Relaxed structures from a DFT study of H at the (11-23)[1-100] symmetric tilt grain boundary in hcp Ru

They can include metastable forms and reference structures, such as a clean host or a free molecule. Learned potentials proposed many of the starting structures, and made any amorphous part.

A periodic cell (1 H and 156 Ru atoms), relaxed in r2SCAN with the first 21 atoms held:
157
Lattice="7.0255 -5.8839 0 7.0255 5.8839 0 0 0 26.038" pbc="T T T"
Ru 4.684 -3.165 0
Ru 9.367 -3.165 0
Ru 7.025 2.719 0
Ru 1.209 0.243 0.578
Ru 5.892 0.243 0.578
Ru 10.576 0.243 0.578
Ru 6.915 -2.147 1.208
Ru 4.573 3.737 1.208
Ru 9.257 3.737 1.208
Ru 6.079 -4.632 1.687
Ru 3.737 1.252 1.687
Ru 8.42 1.252 1.687
Ru 7.972 -4.632 24.351
Ru 5.631 1.252 24.351
Ru 10.314 1.252 24.351
Ru 7.135 -2.147 24.83
Ru 4.794 3.737 24.83
Ru 9.478 3.737 24.83
Ru 3.475 0.243 25.46
Ru 8.159 0.243 25.46
Ru 12.842 0.243 25.46
Ru 4.517 -1.293 2.033
Ru 9.201 -1.293 2.033
Ru 6.859 4.59 2.033
Ru 8.4 -3.76 2.557
Ru 6.058 2.124 2.557
Ru 10.742 2.124 2.557
Ru 2.167 -0.335 3.079
Ru 6.85 -0.335 3.079
Ru 11.534 -0.335 3.079
Ru 6.061 -2.79 3.593
Ru 3.719 3.094 3.594
Ru 8.403 3.095 3.593
Ru 6.859 -5.281 4.077
Ru 4.518 0.604 4.076
Ru 9.202 0.604 4.076
Ru 3.725 -1.88 4.539
Ru 8.409 -1.88 4.54
Ru 6.066 4.005 4.537
Ru 2.162 1.536 5.031
Ru 6.846 1.537 5.03
Ru 11.53 1.537 5.031
Ru 1.387 -0.932 5.525
Ru 6.07 -0.933 5.527
Ru 10.754 -0.933 5.527
Ru 6.853 -3.411 6.015
Ru 4.512 2.473 6.016
Ru 9.196 2.472 6.014
Ru 3.721 -0.008 6.505
Ru 8.404 -0.009 6.504
Ru 13.09 -0.009 6.508
Ru 4.512 -2.487 6.995
Ru 9.195 -2.488 6.998
Ru 6.855 3.394 6.992
Ru 1.385 0.918 7.486
Ru 6.07 0.918 7.483
Ru 10.754 0.919 7.486
Ru 2.158 -1.553 7.98
Ru 6.844 -1.551 7.979
Ru 11.529 -1.55 7.981
Ru 6.063 -4.021 8.469
Ru 3.722 1.863 8.474
Ru 8.405 1.862 8.471
Ru 4.516 -0.617 8.937
Ru 9.203 -0.618 8.927
Ru 6.857 5.268 8.943
Ru 3.717 -3.104 9.42
Ru 8.413 -3.114 9.412
Ru 6.064 2.774 9.415
Ru 2.169 0.309 9.926
Ru 6.847 0.321 9.932
Ru 11.532 0.321 9.934
Ru 6.028 -2.124 10.454
Ru 10.742 -2.137 10.454
Ru 8.396 3.74 10.457
Ru 6.825 -4.661 10.983
Ru 4.525 1.287 10.975
Ru 9.205 1.284 10.984
Ru 3.727 -1.258 11.336
Ru 8.435 -1.227 11.325
Ru 6.066 4.606 11.332
H 7.582 -2.957 11.364
Ru 4.545 -3.752 11.814
Ru 9.299 -3.785 11.824
Ru 6.912 2.133 11.814
Ru 1.217 -0.289 12.423
Ru 10.577 -0.255 12.445
Ru 5.882 -0.244 12.442
Ru 9.359 3.15 13.017
Ru 4.67 3.153 13.014
Ru 7.052 -2.713 13.115
Ru 3.467 -0.241 13.604
Ru 8.153 -0.235 13.6
Ru 12.849 -0.238 13.594
Ru 4.798 -3.725 14.226
Ru 9.465 -3.729 14.244
Ru 7.132 2.151 14.231
Ru 5.62 -1.237 14.715
Ru 10.314 -1.245 14.712
Ru 7.973 4.636 14.709
Ru 7.185 -4.584 15.071
Ru 4.847 1.298 15.059
Ru 9.53 1.296 15.058
Ru 3.307 -2.123 15.582
Ru 7.992 -2.122 15.595
Ru 5.649 3.763 15.58
Ru 2.514 0.337 16.105
Ru 7.196 0.341 16.107
Ru 11.882 0.338 16.101
Ru 5.643 -3.088 16.624
Ru 10.328 -3.092 16.62
Ru 7.986 2.793 16.619
Ru 4.845 -0.602 17.105
Ru 9.532 -0.601 17.105
Ru 7.188 5.279 17.104
Ru 7.982 -4.005 17.569
Ru 5.639 1.88 17.565
Ru 10.324 1.881 17.566
Ru 2.517 -1.538 18.058
Ru 7.201 -1.537 18.062
Ru 11.886 -1.536 18.056
Ru 3.292 0.932 18.554
Ru 7.977 0.931 18.553
Ru 12.66 0.931 18.552
Ru 4.852 -2.475 19.044
Ru 9.536 -2.475 19.044
Ru 7.194 3.409 19.044
Ru 0.96 0.004 19.533
Ru 5.643 0.007 19.534
Ru 10.327 0.005 19.533
Ru 7.194 -3.401 20.024
Ru 4.852 2.483 20.022
Ru 9.536 2.483 20.022
Ru 3.294 -0.922 20.513
Ru 7.978 -0.923 20.514
Ru 12.662 -0.923 20.512
Ru 2.52 1.546 21.008
Ru 7.204 1.546 21.008
Ru 11.888 1.546 21.008
Ru 5.641 -1.869 21.502
Ru 10.325 -1.87 21.501
Ru 7.984 4.013 21.5
Ru 7.19 -5.273 21.962
Ru 4.848 0.611 21.962
Ru 9.532 0.611 21.961
Ru 7.989 -2.783 22.445
Ru 5.648 3.101 22.445
Ru 10.332 3.1 22.445
Ru 2.518 -0.33 22.959
Ru 7.202 -0.33 22.96
Ru 11.885 -0.33 22.959
Ru 5.651 -3.755 23.481
Ru 3.309 2.129 23.482
Ru 7.993 2.129 23.481
Ru 4.851 -1.291 24.009
Ru 9.535 -1.292 24.009
Ru 7.193 4.593 24.009

A periodic cell (1 H and 155 Ru atoms), relaxed in r2SCAN with the first 21 atoms held:
156
Lattice="7.0255 -5.8839 0 7.0255 5.8839 0 0 0 26.038" pbc="T T T"
Ru 4.684 -3.165 0
Ru 9.367 -3.165 0
Ru 7.025 2.719 0
Ru 1.209 0.243 0.578
Ru 5.892 0.243 0.578
Ru 10.576 0.243 0.578
Ru 6.915 -2.147 1.208
Ru 4.573 3.737 1.208
Ru 9.257 3.737 1.208
Ru 6.079 -4.632 1.687
Ru 3.737 1.252 1.687
Ru 8.42 1.252 1.687
Ru 7.972 -4.632 24.351
Ru 5.631 1.252 24.351
Ru 10.314 1.252 24.351
Ru 7.135 -2.147 24.83
Ru 4.794 3.737 24.83
Ru 9.478 3.737 24.83
Ru 3.475 0.243 25.46
Ru 8.159 0.243 25.46
Ru 12.842 0.243 25.46
Ru 4.52 -1.295 2.039
Ru 9.206 -1.297 2.042
Ru 6.863 4.587 2.038
Ru 8.403 -3.763 2.563
Ru 6.061 2.122 2.564
Ru 10.744 2.12 2.562
Ru 2.174 -0.34 3.085
Ru 6.858 -0.339 3.085
Ru 11.541 -0.341 3.086
Ru 6.07 -2.798 3.602
Ru 3.729 3.088 3.602
Ru 8.41 3.088 3.601
Ru 6.868 -5.286 4.083
Ru 4.528 0.595 4.085
Ru 9.21 0.597 4.083
Ru 8.419 -1.888 4.55
Ru 6.077 3.996 4.549
Ru 3.734 -1.888 4.55
Ru 2.175 1.525 5.041
Ru 6.859 1.526 5.043
Ru 11.542 1.532 5.037
Ru 1.398 -0.939 5.538
Ru 6.083 -0.941 5.537
Ru 10.77 -0.94 5.536
Ru 6.867 -3.42 6.026
Ru 4.528 2.453 6.034
Ru 9.212 2.463 6.03
Ru 3.736 -0.02 6.522
Ru 8.424 -0.018 6.522
Ru 13.105 -0.024 6.524
Ru 4.526 -2.5 7.011
Ru 9.215 -2.501 7.004
Ru 6.873 3.381 7.015
Ru 1.409 0.903 7.497
Ru 6.091 0.901 7.507
Ru 10.77 0.898 7.494
Ru 2.177 -1.573 8.006
Ru 6.871 -1.565 7.987
Ru 11.549 -1.571 7.993
Ru 6.085 -4.019 8.493
Ru 3.752 1.841 8.493
Ru 8.426 1.841 8.497
Ru 4.543 -0.638 8.966
Ru 9.223 -0.641 8.955
Ru 6.887 5.253 8.957
Ru 3.732 -3.118 9.442
Ru 8.428 -3.137 9.426
Ru 6.092 2.754 9.45
Ru 2.203 0.294 9.938
Ru 11.55 0.298 9.921
Ru 6.874 0.305 9.965
Ru 6.093 -2.167 10.456
Ru 10.761 -2.17 10.472
Ru 8.444 3.724 10.513
Ru 6.875 -4.615 10.982
Ru 9.203 1.237 11.032
Ru 4.591 1.266 11.005
Ru 6.056 4.627 11.342
Ru 3.783 -1.281 11.379
Ru 8.432 -1.311 11.357
Ru 4.608 -3.76 11.8
Ru 9.283 -3.784 11.815
Ru 6.947 2.109 11.819
Ru 1.21 -0.275 12.393
Ru 10.644 -0.298 12.38
H 4.718 0 12.353
Ru 4.681 3.123 13.019
Ru 7.055 -2.75 13.076
Ru 9.395 3.127 13.051
Ru 7.981 -0.237 13.515
Ru 12.855 -0.229 13.607
Ru 3.39 -0.252 13.692
Ru 4.765 -3.709 14.206
Ru 9.437 -3.704 14.226
Ru 7.093 2.208 14.216
Ru 5.612 -1.206 14.598
Ru 10.249 -1.214 14.662
Ru 7.997 4.678 14.693
Ru 9.48 1.291 15.017
Ru 7.177 -4.569 15.07
Ru 4.82 1.327 15.077
Ru 3.278 -2.133 15.574
Ru 7.957 -2.092 15.562
Ru 5.602 3.789 15.563
Ru 2.488 0.364 16.122
Ru 7.162 0.365 16.066
Ru 11.847 0.356 16.08
Ru 10.306 -3.052 16.606
Ru 5.626 -3.045 16.576
Ru 7.971 2.814 16.604
Ru 4.836 -0.584 17.061
Ru 9.505 -0.583 17.079
Ru 7.164 5.3 17.084
Ru 5.622 1.901 17.55
Ru 10.299 1.892 17.549
Ru 7.955 -3.982 17.56
Ru 2.504 -1.526 18.049
Ru 7.182 -1.517 18.042
Ru 11.865 -1.517 18.045
Ru 3.283 0.94 18.539
Ru 7.959 0.946 18.53
Ru 12.643 0.95 18.532
Ru 4.84 -2.461 19.021
Ru 9.522 -2.458 19.033
Ru 7.18 3.426 19.03
Ru 0.946 0.022 19.519
Ru 5.626 0.021 19.516
Ru 10.311 0.023 19.519
Ru 7.181 -3.387 20.01
Ru 4.841 2.498 20.013
Ru 9.524 2.493 20.01
Ru 3.284 -0.913 20.501
Ru 7.966 -0.912 20.502
Ru 12.651 -0.91 20.502
Ru 2.511 1.556 20.999
Ru 7.193 1.555 20.996
Ru 11.878 1.558 20.996
Ru 5.633 -1.861 21.489
Ru 10.317 -1.861 21.492
Ru 7.975 4.02 21.489
Ru 7.184 -5.263 21.954
Ru 4.842 0.62 21.952
Ru 9.525 0.619 21.953
Ru 7.982 -2.776 22.437
Ru 5.641 3.109 22.437
Ru 10.324 3.108 22.437
Ru 2.513 -0.325 22.954
Ru 7.196 -0.324 22.954
Ru 11.88 -0.324 22.954
Ru 5.648 -3.751 23.474
Ru 3.305 2.133 23.477
Ru 7.989 2.134 23.475
Ru 4.847 -1.289 24.003
Ru 9.531 -1.288 24.003
Ru 7.19 4.597 24.002

A slab (1 H and 156 Ru atoms, net moment 0.9 μB), relaxed in r2SCAN with the first 21 atoms held:
157
Lattice="7.0255 -5.8839 0 7.0255 5.8839 0 0 0 37.92" pbc="T T F"
Ru 7.97 -4.627 17.519
Ru 5.629 1.257 17.519
Ru 10.313 1.257 17.519
Ru 7.13 -2.144 17.993
Ru 4.789 3.74 17.993
Ru 9.473 3.74 17.993
Ru 3.472 0.247 18.628
Ru 8.156 0.247 18.628
Ru 12.84 0.247 18.628
Ru 4.683 -3.158 19.201
Ru 9.366 -3.158 19.201
Ru 7.024 2.726 19.201
Ru 1.205 0.25 19.782
Ru 5.889 0.25 19.782
Ru 10.573 0.25 19.782
Ru 6.915 -2.14 20.409
Ru 4.573 3.744 20.409
Ru 9.257 3.744 20.409
Ru 6.074 -4.626 20.891
Ru 3.732 1.258 20.891
Ru 8.415 1.258 20.891
Ru 7.197 -2.756 6.491
Ru 4.855 3.127 6.491
Ru 9.539 3.127 6.491
Ru 3.278 -0.302 6.942
Ru 7.962 -0.302 6.942
Ru 12.645 -0.302 6.942
Ru 4.871 -3.677 7.36
Ru 9.555 -3.677 7.36
Ru 7.213 2.206 7.36
Ru 5.604 -1.213 7.78
Ru 10.288 -1.213 7.78
Ru 7.946 4.671 7.78
Ru 7.22 -4.616 8.256
Ru 4.878 1.268 8.256
Ru 9.562 1.268 8.256
Ru 3.307 -2.156 8.79
Ru 7.99 -2.156 8.79
Ru 5.649 3.727 8.79
Ru 2.5 0.327 9.254
Ru 7.184 0.327 9.254
Ru 11.867 0.327 9.254
Ru 5.635 -3.075 9.742
Ru 10.319 -3.075 9.742
Ru 7.977 2.809 9.742
Ru 4.867 -0.603 10.242
Ru 9.55 -0.603 10.242
Ru 7.209 5.281 10.242
Ru 7.973 -4.014 10.745
Ru 5.631 1.87 10.745
Ru 10.315 1.87 10.745
Ru 2.511 -1.544 11.229
Ru 7.195 -1.544 11.229
Ru 11.878 -1.544 11.229
Ru 3.299 0.928 11.701
Ru 7.982 0.928 11.701
Ru 12.666 0.928 11.701
Ru 4.856 -2.476 12.198
Ru 9.539 -2.475 12.198
Ru 7.198 3.408 12.198
Ru 0.956 0.013 12.697
Ru 5.64 0.013 12.697
Ru 10.324 0.012 12.697
Ru 7.192 -3.4 13.188
Ru 4.851 2.484 13.188
Ru 9.534 2.484 13.188
Ru 3.294 -0.926 13.671
Ru 7.978 -0.925 13.671
Ru 12.661 -0.926 13.671
Ru 2.52 1.545 14.162
Ru 7.204 1.545 14.162
Ru 11.887 1.545 14.162
Ru 5.639 -1.873 14.659
Ru 10.322 -1.873 14.659
Ru 7.981 4.011 14.659
Ru 7.189 -5.273 15.127
Ru 4.847 0.611 15.127
Ru 9.531 0.611 15.127
Ru 7.988 -2.779 15.607
Ru 5.646 3.104 15.607
Ru 10.33 3.105 15.607
Ru 2.513 -0.327 16.122
Ru 7.196 -0.327 16.122
Ru 11.88 -0.327 16.122
Ru 5.647 -3.753 16.641
Ru 3.305 2.131 16.642
Ru 7.989 2.131 16.642
Ru 4.848 -1.286 17.17
Ru 9.532 -1.286 17.17
Ru 7.19 4.598 17.17
Ru 4.514 -1.284 21.236
Ru 9.198 -1.284 21.235
Ru 6.856 4.6 21.235
Ru 8.396 -3.751 21.764
Ru 6.055 2.133 21.764
Ru 10.738 2.133 21.765
Ru 2.165 -0.325 22.285
Ru 6.849 -0.325 22.286
Ru 11.532 -0.324 22.284
Ru 6.06 -2.778 22.797
Ru 3.718 3.106 22.797
Ru 8.402 3.106 22.798
Ru 6.856 -5.274 23.284
Ru 4.515 0.61 23.285
Ru 9.199 0.611 23.284
Ru 3.724 -1.869 23.749
Ru 8.408 -1.869 23.748
Ru 6.065 4.014 23.747
Ru 2.16 1.55 24.238
Ru 6.843 1.55 24.238
Ru 11.527 1.551 24.238
Ru 1.384 -0.917 24.731
Ru 6.068 -0.917 24.733
Ru 10.752 -0.917 24.731
Ru 6.854 -3.392 25.219
Ru 4.511 2.492 25.217
Ru 9.193 2.491 25.219
Ru 3.725 0.006 25.72
Ru 8.406 0.006 25.716
Ru 13.091 0.011 25.718
Ru 4.511 -2.477 26.213
Ru 9.192 -2.476 26.213
Ru 6.852 3.406 26.213
Ru 1.381 0.93 26.686
Ru 6.066 0.931 26.693
Ru 10.748 0.931 26.688
Ru 2.161 -1.535 27.177
Ru 6.843 -1.532 27.181
Ru 11.527 -1.534 27.177
Ru 6.08 -4.01 27.669
Ru 3.739 1.879 27.674
Ru 8.417 1.879 27.676
Ru 4.508 -0.596 28.178
Ru 9.187 -0.594 28.173
Ru 6.849 5.282 28.173
Ru 6.051 2.817 28.644
Ru 3.712 -3.074 28.661
Ru 8.396 -3.07 28.667
Ru 2.178 0.327 29.121
Ru 6.855 0.328 29.138
Ru 11.545 0.327 29.123
Ru 6.101 -2.152 29.674
Ru 10.772 -2.135 29.661
Ru 8.433 3.74 29.66
Ru 6.82 -4.624 30.137
Ru 4.472 1.273 30.134
Ru 9.169 1.27 30.135
Ru 8.428 -1.2 30.542
Ru 3.738 -1.196 30.56
Ru 6.086 4.685 30.551
Ru 4.492 -3.706 30.973
Ru 9.173 -3.712 30.975
Ru 6.852 2.195 31.008
Ru 1.388 -0.281 31.427
Ru 10.755 -0.273 31.425
Ru 6.023 -0.246 31.423
H 6.634 1.102 32.433

A slab (1 H and 156 Ru atoms, net moment 1.1 μB), relaxed in r2SCAN with the first 21 atoms held:
157
Lattice="7.0255 -5.8839 0 7.0255 5.8839 0 0 0 37.92" pbc="T T F"
Ru 7.97 -4.627 17.519
Ru 5.629 1.257 17.519
Ru 10.313 1.257 17.519
Ru 7.13 -2.144 17.993
Ru 4.789 3.74 17.993
Ru 9.473 3.74 17.993
Ru 3.472 0.247 18.628
Ru 8.156 0.247 18.628
Ru 12.84 0.247 18.628
Ru 4.683 -3.158 19.201
Ru 9.366 -3.158 19.201
Ru 7.024 2.726 19.201
Ru 1.205 0.25 19.782
Ru 5.889 0.25 19.782
Ru 10.573 0.25 19.782
Ru 6.915 -2.14 20.409
Ru 4.573 3.744 20.409
Ru 9.257 3.744 20.409
Ru 6.074 -4.626 20.891
Ru 3.732 1.258 20.891
Ru 8.415 1.258 20.891
H 8.756 -3.361 5.73
Ru 7.197 -2.796 6.489
Ru 4.878 3.14 6.487
Ru 9.542 3.114 6.492
Ru 3.278 -0.315 6.937
Ru 7.966 -0.308 6.943
Ru 12.645 -0.297 6.943
Ru 9.544 -3.676 7.305
Ru 4.878 -3.675 7.351
Ru 7.208 2.204 7.357
Ru 5.592 -1.206 7.778
Ru 10.293 -1.204 7.792
Ru 7.945 4.667 7.785
Ru 7.216 -4.617 8.268
Ru 4.869 1.277 8.256
Ru 9.556 1.262 8.261
Ru 3.306 -2.158 8.786
Ru 7.989 -2.173 8.778
Ru 5.649 3.727 8.792
Ru 2.505 0.335 9.245
Ru 7.182 0.319 9.245
Ru 11.869 0.33 9.255
Ru 5.635 -3.073 9.741
Ru 7.976 2.808 9.744
Ru 10.325 -3.067 9.758
Ru 4.867 -0.602 10.24
Ru 9.548 -0.611 10.24
Ru 7.209 5.279 10.245
Ru 7.978 -4.013 10.744
Ru 5.63 1.871 10.742
Ru 10.312 1.869 10.745
Ru 2.51 -1.543 11.227
Ru 7.193 -1.546 11.228
Ru 11.88 -1.54 11.232
Ru 3.298 0.929 11.698
Ru 7.982 0.926 11.696
Ru 12.666 0.929 11.701
Ru 4.856 -2.474 12.199
Ru 9.538 -2.473 12.205
Ru 7.198 3.406 12.199
Ru 0.957 0.011 12.697
Ru 5.64 0.013 12.696
Ru 10.324 0.014 12.698
Ru 7.193 -3.4 13.187
Ru 4.851 2.484 13.186
Ru 9.533 2.483 13.186
Ru 3.294 -0.927 13.67
Ru 7.977 -0.925 13.671
Ru 12.661 -0.924 13.672
Ru 2.52 1.545 14.162
Ru 7.203 1.545 14.161
Ru 11.887 1.546 14.164
Ru 5.639 -1.873 14.658
Ru 10.323 -1.873 14.659
Ru 7.981 4.01 14.658
Ru 7.189 -5.273 15.127
Ru 4.847 0.611 15.126
Ru 9.53 0.611 15.127
Ru 7.988 -2.779 15.607
Ru 5.646 3.105 15.606
Ru 10.329 3.105 15.607
Ru 2.513 -0.327 16.122
Ru 7.196 -0.327 16.122
Ru 11.88 -0.326 16.123
Ru 5.647 -3.752 16.642
Ru 3.305 2.131 16.642
Ru 7.989 2.132 16.641
Ru 4.848 -1.286 17.17
Ru 9.531 -1.286 17.171
Ru 7.189 4.598 17.17
Ru 4.514 -1.284 21.236
Ru 9.197 -1.284 21.236
Ru 6.855 4.6 21.235
Ru 8.397 -3.751 21.764
Ru 6.054 2.133 21.764
Ru 10.738 2.133 21.764
Ru 2.165 -0.325 22.285
Ru 6.849 -0.325 22.285
Ru 11.533 -0.324 22.285
Ru 6.061 -2.779 22.797
Ru 3.719 3.105 22.797
Ru 8.402 3.105 22.797
Ru 6.857 -5.274 23.284
Ru 4.515 0.61 23.284
Ru 9.199 0.61 23.284
Ru 3.724 -1.869 23.748
Ru 8.408 -1.869 23.748
Ru 6.066 4.015 23.748
Ru 2.16 1.55 24.238
Ru 6.844 1.55 24.238
Ru 11.527 1.55 24.238
Ru 1.385 -0.917 24.731
Ru 6.068 -0.917 24.731
Ru 10.752 -0.917 24.731
Ru 6.853 -3.392 25.219
Ru 4.511 2.492 25.219
Ru 9.195 2.492 25.219
Ru 3.724 0.007 25.718
Ru 8.407 0.007 25.718
Ru 13.091 0.007 25.718
Ru 4.51 -2.476 26.213
Ru 9.194 -2.476 26.213
Ru 6.852 3.407 26.213
Ru 1.381 0.932 26.688
Ru 6.065 0.932 26.688
Ru 10.749 0.932 26.688
Ru 2.16 -1.534 27.177
Ru 6.843 -1.534 27.177
Ru 11.527 -1.534 27.177
Ru 6.079 -4.006 27.675
Ru 3.737 1.878 27.675
Ru 8.421 1.878 27.675
Ru 4.506 -0.596 28.173
Ru 9.189 -0.596 28.173
Ru 6.848 5.288 28.173
Ru 3.713 -3.075 28.662
Ru 8.397 -3.075 28.662
Ru 6.055 2.809 28.662
Ru 2.178 0.325 29.124
Ru 6.861 0.326 29.124
Ru 11.545 0.325 29.124
Ru 6.091 -2.136 29.664
Ru 10.775 -2.136 29.664
Ru 8.433 3.747 29.664
Ru 6.817 -4.616 30.136
Ru 4.475 1.268 30.136
Ru 9.159 1.268 30.136
Ru 3.74 -1.195 30.556
Ru 8.424 -1.195 30.556
Ru 6.082 4.689 30.556
Ru 4.489 -3.705 30.974
Ru 9.173 -3.705 30.974
Ru 6.831 2.179 30.974
Ru 1.385 -0.273 31.426
Ru 6.068 -0.273 31.426
Ru 10.752 -0.273 31.426

A slab (1 H and 156 Ru atoms, net moment 2.3 μB), relaxed in r2SCAN with the first 21 atoms held:
157
Lattice="7.0255 -5.8839 0 7.0255 5.8839 0 0 0 37.92" pbc="T T F"
Ru 7.97 -4.627 17.519
Ru 5.629 1.257 17.519
Ru 10.313 1.257 17.519
Ru 7.13 -2.144 17.993
Ru 4.789 3.74 17.993
Ru 9.473 3.74 17.993
Ru 3.472 0.247 18.628
Ru 8.156 0.247 18.628
Ru 12.84 0.247 18.628
Ru 4.683 -3.158 19.201
Ru 9.366 -3.158 19.201
Ru 7.024 2.726 19.201
Ru 1.205 0.25 19.782
Ru 5.889 0.25 19.782
Ru 10.573 0.25 19.782
Ru 6.915 -2.14 20.409
Ru 4.573 3.744 20.409
Ru 9.257 3.744 20.409
Ru 6.074 -4.626 20.891
Ru 3.732 1.258 20.891
Ru 8.415 1.258 20.891
H 2.74 1.149 5.938
Ru 7.168 -2.761 6.478
Ru 9.544 3.127 6.5
Ru 4.884 3.153 6.488
Ru 3.27 -0.307 6.915
Ru 7.96 -0.302 6.937
Ru 12.641 -0.299 6.949
Ru 9.547 -3.662 7.326
Ru 4.864 -3.678 7.363
Ru 7.214 2.208 7.358
Ru 5.6 -1.217 7.773
Ru 10.287 -1.208 7.782
Ru 7.944 4.677 7.782
Ru 7.206 -4.613 8.267
Ru 4.872 1.269 8.259
Ru 9.558 1.266 8.258
Ru 3.306 -2.165 8.801
Ru 7.984 -2.169 8.775
Ru 5.649 3.725 8.796
Ru 2.509 0.335 9.237
Ru 7.181 0.325 9.248
Ru 11.865 0.329 9.259
Ru 5.635 -3.073 9.744
Ru 7.977 2.812 9.743
Ru 10.324 -3.069 9.764
Ru 4.865 -0.603 10.236
Ru 9.546 -0.61 10.238
Ru 7.207 5.281 10.242
Ru 7.979 -4.015 10.745
Ru 5.63 1.87 10.742
Ru 10.31 1.867 10.75
Ru 2.509 -1.542 11.228
Ru 7.195 -1.544 11.226
Ru 11.878 -1.543 11.23
Ru 3.297 0.928 11.697
Ru 7.982 0.927 11.698
Ru 12.666 0.928 11.702
Ru 4.855 -2.475 12.2
Ru 9.538 -2.473 12.201
Ru 7.197 3.407 12.199
Ru 0.956 0.013 12.698
Ru 5.639 0.012 12.695
Ru 10.322 0.015 12.699
Ru 7.193 -3.4 13.186
Ru 4.851 2.483 13.188
Ru 9.533 2.484 13.188
Ru 3.294 -0.926 13.671
Ru 7.977 -0.926 13.671
Ru 12.661 -0.925 13.672
Ru 2.52 1.545 14.162
Ru 7.203 1.545 14.161
Ru 11.887 1.546 14.163
Ru 5.639 -1.873 14.658
Ru 10.323 -1.874 14.66
Ru 7.98 4.011 14.659
Ru 7.189 -5.272 15.127
Ru 4.847 0.611 15.126
Ru 9.53 0.611 15.127
Ru 7.988 -2.779 15.607
Ru 5.646 3.104 15.607
Ru 10.329 3.105 15.608
Ru 2.513 -0.327 16.121
Ru 7.196 -0.327 16.122
Ru 11.88 -0.327 16.122
Ru 5.647 -3.753 16.641
Ru 3.305 2.131 16.642
Ru 7.989 2.131 16.642
Ru 4.848 -1.286 17.17
Ru 9.531 -1.286 17.17
Ru 7.19 4.598 17.17
Ru 4.514 -1.284 21.236
Ru 9.197 -1.284 21.236
Ru 6.855 4.6 21.236
Ru 8.396 -3.751 21.764
Ru 6.054 2.133 21.764
Ru 10.738 2.133 21.764
Ru 2.165 -0.325 22.285
Ru 6.849 -0.325 22.285
Ru 11.533 -0.325 22.285
Ru 6.061 -2.779 22.797
Ru 3.719 3.105 22.797
Ru 8.402 3.105 22.797
Ru 6.857 -5.274 23.284
Ru 4.515 0.61 23.284
Ru 9.198 0.61 23.284
Ru 3.724 -1.869 23.748
Ru 8.408 -1.869 23.748
Ru 6.066 4.015 23.748
Ru 2.16 1.55 24.238
Ru 6.844 1.55 24.238
Ru 11.527 1.55 24.238
Ru 1.384 -0.917 24.731
Ru 6.068 -0.917 24.731
Ru 10.752 -0.917 24.731
Ru 6.853 -3.392 25.219
Ru 4.511 2.492 25.219
Ru 9.195 2.492 25.219
Ru 3.724 0.007 25.718
Ru 8.407 0.007 25.718
Ru 13.091 0.007 25.718
Ru 4.51 -2.477 26.213
Ru 9.194 -2.476 26.213
Ru 6.852 3.407 26.213
Ru 1.381 0.932 26.688
Ru 6.065 0.932 26.688
Ru 10.749 0.932 26.688
Ru 2.16 -1.534 27.177
Ru 6.843 -1.534 27.177
Ru 11.527 -1.534 27.177
Ru 6.079 -4.006 27.675
Ru 3.737 1.878 27.675
Ru 8.421 1.878 27.675
Ru 4.506 -0.596 28.173
Ru 9.189 -0.596 28.173
Ru 6.848 5.287 28.173
Ru 3.713 -3.075 28.662
Ru 8.397 -3.075 28.662
Ru 6.055 2.809 28.662
Ru 2.178 0.325 29.124
Ru 6.861 0.325 29.124
Ru 11.545 0.325 29.124
Ru 6.091 -2.137 29.664
Ru 10.775 -2.137 29.664
Ru 8.433 3.747 29.664
Ru 6.817 -4.616 30.136
Ru 4.475 1.268 30.136
Ru 9.158 1.268 30.136
Ru 3.74 -1.195 30.556
Ru 8.424 -1.195 30.556
Ru 6.082 4.689 30.556
Ru 4.489 -3.705 30.974
Ru 9.173 -3.705 30.974
Ru 6.831 2.178 30.974
Ru 1.385 -0.273 31.426
Ru 6.068 -0.273 31.426
Ru 10.752 -0.273 31.426
